Relaxed crystal structures

HfAl4C4 (P-3m1), relaxed in revTPSS:
{"group": "P-3m1", "cell": {"a": 3.325, "c": 21.941}, "sites": [["Hf", "2d", "1/3", "2/3", 0.0603], ["Al", "2c", 0, 0, 0.1639], ["Al", "2c", 0, 0, 0.3511], ["Al", "2d", "1/3", "2/3", 0.5456], ["Al", "2d", "1/3", "2/3", 0.7333], ["C", "1a", 0, 0, 0], ["C", "1b", 0, 0, 0.5], ["C", "2c", 0, 0, 0.2524], ["C", "2d", "1/3", "2/3", 0.6332], ["C", "2d", "1/3", "2/3", 0.8771]]}
